Relaxed surfaces of Ge7Cu7Li22Te4 (R3m)

Miller indices refer to the conventional cell with roughly a = 4.2 Å, c = 119.0 Å. A slab's termination, or an adsorbate's site, needn't be the most stable one. Unless it was free, the lattice is the bulk crystal's, which may come from another functional.

A (0001) slab (7 Cu, 7 Ge, 22 Li and 4 Te atoms), relaxed in r2SCAN+rVV10 with the first 32 atoms held:
40
Lattice="4.2564 0 0 -2.1282 3.6861 0 0 0 52.0487" pbc="T T F"
Ge 0 2.457 12.05
Cu 0 0 12.633
Li 2.128 1.229 13.558
Li 0 2.457 14.549
Ge 0 0 15.282
Cu 2.128 1.229 16.144
Li 0 2.457 17.04
Li 0 0 17.861
Ge 2.128 1.229 18.65
Cu 0 2.457 19.559
Li 0 0 20.379
Li 2.128 1.229 21.206
Ge 0 2.457 22.078
Cu 0 0 22.912
Li 2.128 1.229 23.754
Li 0 2.457 24.622
Ge 0 0 25.446
Cu 2.128 1.229 26.31
Li 0 2.457 27.19
Li 0 0 27.985
Ge 2.128 1.229 28.815
Cu 0 2.457 29.745
Li 0 0 30.461
Li 2.128 1.229 31.365
Ge 0 2.457 32.32
Cu 0 0 32.899
Li 2.128 1.229 33.864
Li 0 2.457 34.969
Te 0 0 36.06
Li 2.128 1.229 37.199
Li 0 0 38.95
Te 2.128 1.229 39.971
Li 0 0 7.255
Te 2.128 1.229 8.125
Li 0 2.457 9.238
Li 2.128 1.229 10.896
Li 0 2.457 41.039
Li 2.128 1.229 42.779
Te 0 2.457 43.864
Li 0 0 44.738
